Relaxed structures: CoAl(110) on Ta-ended Ta2N(10−11) (ε-Fe2N structure)

The metal film is strained to fit the substrate, and the learned potential PET-MAD placed it. DFT then relaxed the substrate's upper half and the film's two nearest planes, with the rest of the film rigid.

The substrate's slab alone (27 N and 54 Ta atoms), relaxed in r2SCAN+rVV10:
81
Lattice="1.9307 -4.9132 0 17.7885 9.8264 0 0 0 28.088" pbc="T T F"
N 2.681 1.328 5.5
N 9.898 1.328 5.5
N 15.183 6.242 5.5
Ta 4.726 1.009 5.64
Ta 11.942 1.009 5.64
Ta 17.228 5.923 5.64
Ta 2.559 -3.684 5.957
N 6.356 -0.297 6.042
Ta 7.845 1.229 5.957
N 11.641 4.616 6.042
N 18.858 4.616 6.042
Ta 13.131 6.143 5.957
Ta 4.801 -1.769 6.505
Ta 10.087 3.144 6.505
Ta 15.373 8.058 6.505
N 2.665 -1.759 6.614
N 7.951 3.155 6.614
N 15.168 3.155 6.614
Ta 7.747 -1.654 6.89
Ta 13.033 3.26 6.89
Ta 18.319 8.173 6.89
Ta 2.764 0.173 7.452
Ta 9.98 0.173 7.452
Ta 15.266 5.086 7.452
Ta 5.882 0.456 8.083
Ta 11.168 5.369 8.083
Ta 18.385 5.369 8.083
Ta 2.876 -2.638 8.646
Ta 8.162 2.275 8.646
Ta 13.448 7.189 8.646
N 6.024 2.412 8.883
N 13.241 2.412 8.883
N 18.526 7.325 8.883
Ta 5.829 -2.422 9.107
Ta 11.115 2.492 9.107
Ta 16.401 7.405 9.107
N 2.437 0.958 9.438
N 9.654 0.958 9.438
N 14.94 5.871 9.438
Ta 0.966 -0.565 9.728
Ta 8.183 -0.565 9.728
Ta 13.469 4.348 9.728
N 6.046 -0.46 9.996
N 11.331 4.453 9.996
N 18.548 4.453 9.996
Ta 3.896 -0.358 10.256
Ta 9.178 4.554 10.257
Ta 16.397 4.555 10.255
Ta 6.252 1.517 10.877
Ta 13.457 1.519 10.889
Ta 18.75 6.436 10.888
Ta 3.921 -3.17 11.349
Ta 14.496 6.656 11.347
Ta 9.196 1.74 11.35
Ta 6.259 -1.327 11.913
Ta 11.531 3.591 11.921
Ta 16.827 8.508 11.917
N 4.112 -1.213 12.215
N 9.387 3.7 12.206
N 16.609 3.704 12.21
Ta 1.971 -1.09 12.589
Ta 7.244 3.815 12.565
Ta 14.465 3.816 12.585
N 5.802 2.247 12.835
N 13.002 2.258 12.897
N 18.3 7.178 12.893
Ta 4.299 0.787 13.039
Ta 11.515 0.773 13.066
Ta 16.818 5.693 13.061
N 9.409 0.829 13.411
N 2.215 0.858 13.418
N 14.719 5.756 13.409
Ta 2.091 -3.93 13.545
Ta 12.65 5.882 13.528
Ta 7.335 0.932 13.563
Ta 9.633 2.768 14.038
Ta 14.948 7.686 14.04
Ta 4.427 -2.118 14.055
Ta 12.232 3.333 14.536
Ta 17.541 8.243 14.54
Ta 7.074 -1.717 14.558

The substrate's slab alone (27 N and 54 Ta atoms), relaxed in r2SCAN+rVV10:
81
Lattice="1.9307 -4.9132 0 17.7885 9.8264 0 0 0 28.088" pbc="T T F"
N 2.681 1.328 5.5
N 9.898 1.328 5.5
N 15.183 6.242 5.5
Ta 4.726 1.009 5.64
Ta 11.942 1.009 5.64
Ta 17.228 5.923 5.64
Ta 2.559 -3.684 5.957
N 6.356 -0.297 6.042
Ta 7.845 1.229 5.957
N 11.641 4.616 6.042
N 18.858 4.616 6.042
Ta 13.131 6.143 5.957
Ta 4.801 -1.769 6.505
Ta 10.087 3.144 6.505
Ta 15.373 8.058 6.505
N 2.665 -1.759 6.614
N 7.951 3.155 6.614
N 15.168 3.155 6.614
Ta 7.747 -1.654 6.89
Ta 13.033 3.26 6.89
Ta 18.319 8.173 6.89
Ta 2.764 0.173 7.452
Ta 9.98 0.173 7.452
Ta 15.266 5.086 7.452
Ta 5.882 0.456 8.083
Ta 11.168 5.369 8.083
Ta 18.385 5.369 8.083
Ta 2.876 -2.638 8.646
Ta 8.162 2.275 8.646
Ta 13.448 7.189 8.646
N 6.024 2.412 8.883
N 13.241 2.412 8.883
N 18.526 7.325 8.883
Ta 5.829 -2.422 9.107
Ta 11.115 2.492 9.107
Ta 16.401 7.405 9.107
N 2.437 0.958 9.438
N 9.654 0.958 9.438
N 14.94 5.871 9.438
Ta 0.966 -0.565 9.728
Ta 8.183 -0.565 9.728
Ta 13.469 4.348 9.728
N 6.046 -0.46 9.996
N 11.331 4.453 9.996
N 18.548 4.453 9.996
Ta 3.891 -0.362 10.253
Ta 9.177 4.551 10.253
Ta 16.394 4.551 10.253
Ta 6.244 1.52 10.884
Ta 13.461 1.52 10.884
Ta 18.747 6.433 10.884
Ta 3.922 -3.174 11.349
Ta 9.208 1.739 11.349
Ta 14.493 6.653 11.349
Ta 6.255 -1.322 11.917
Ta 11.541 3.591 11.917
Ta 16.827 8.504 11.917
N 4.109 -1.212 12.209
N 9.395 3.701 12.209
N 16.611 3.701 12.209
Ta 1.967 -1.099 12.581
Ta 7.253 3.815 12.581
Ta 14.47 3.815 12.581
N 5.798 2.255 12.878
N 13.015 2.255 12.878
N 18.3 7.168 12.878
Ta 4.306 0.78 13.053
Ta 11.523 0.78 13.053
Ta 16.809 5.694 13.053
N 2.211 0.843 13.412
N 9.428 0.843 13.412
N 14.714 5.756 13.412
Ta 2.079 -3.953 13.544
Ta 7.365 0.96 13.544
Ta 12.651 5.873 13.544
Ta 4.387 -2.134 14.043
Ta 9.673 2.779 14.043
Ta 14.959 7.692 14.043
Ta 6.999 -1.626 14.545
Ta 12.285 3.287 14.545
Ta 17.571 8.2 14.545

The strained film alone (40 Al and 40 Co atoms), relaxed in r2SCAN+rVV10:
80
Lattice="1.9307 -4.9132 0 17.7885 9.8264 0 0 0 28.088" pbc="T T F"
Al 2.495 -1.893 16.614
Al 6.246 -0.42 16.614
Al 1.53 0.563 16.614
Al 9.997 1.054 16.614
Al 5.281 2.037 16.614
Al 13.748 2.528 16.614
Al 9.032 3.511 16.614
Al 17.499 4.002 16.614
Al 12.782 4.985 16.614
Al 16.533 6.459 16.614
Co 4.853 -2.385 16.83
Co 8.604 -0.911 16.83
Co 3.888 0.072 16.83
Co 7.639 1.546 16.83
Co 11.39 3.02 16.83
Co 15.14 4.494 16.83
Co 10.424 5.476 16.83
Co 18.891 5.968 16.83
Co 14.175 6.95 16.83
Co 17.926 8.424 16.83
Co 2.978 -3.122 18.774
Co 6.729 -1.648 18.774
Al 4.37 -1.157 18.769
Co 2.012 -0.666 18.774
Co 10.479 -0.174 18.774
Al 8.121 0.317 18.769
Co 5.763 0.808 18.774
Al 3.405 1.3 18.769
Al 11.872 1.791 18.769
Co 9.514 2.282 18.774
Al 7.156 2.774 18.769
Al 15.623 3.265 18.769
Co 13.265 3.756 18.774
Al 10.907 4.248 18.769
Al 19.374 4.739 18.769
Co 17.016 5.23 18.774
Al 14.657 5.722 18.769
Co 12.299 6.213 18.774
Al 18.408 7.196 18.769
Co 16.05 7.687 18.774
Co 4.853 -2.386 20.794
Al 2.495 -1.894 20.794
Co 8.603 -0.912 20.794
Al 6.245 -0.42 20.794
Co 3.887 0.071 20.794
Al 1.529 0.562 20.794
Al 9.996 1.054 20.794
Co 7.638 1.545 20.794
Al 5.28 2.036 20.794
Al 13.747 2.528 20.794
Co 11.389 3.019 20.794
Al 9.031 3.51 20.794
Al 17.498 4.002 20.794
Co 15.14 4.493 20.794
Al 12.781 4.984 20.794
Co 10.423 5.476 20.794
Co 18.89 5.967 20.794
Al 16.532 6.458 20.794
Co 14.174 6.95 20.794
Co 17.925 8.423 20.794
Co 2.977 -3.122 22.786
Co 6.728 -1.649 22.786
Al 4.37 -1.157 22.786
Co 2.012 -0.666 22.786
Co 10.479 -0.175 22.786
Al 8.121 0.317 22.786
Co 5.763 0.808 22.786
Al 3.404 1.299 22.786
Al 11.871 1.791 22.786
Co 9.513 2.282 22.786
Al 7.155 2.773 22.786
Al 15.622 3.265 22.786
Co 13.264 3.756 22.786
Al 10.906 4.247 22.786
Al 19.373 4.739 22.786
Co 17.015 5.23 22.786
Al 14.657 5.721 22.786
Co 12.299 6.213 22.786
Al 18.408 7.195 22.786
Co 16.05 7.687 22.786
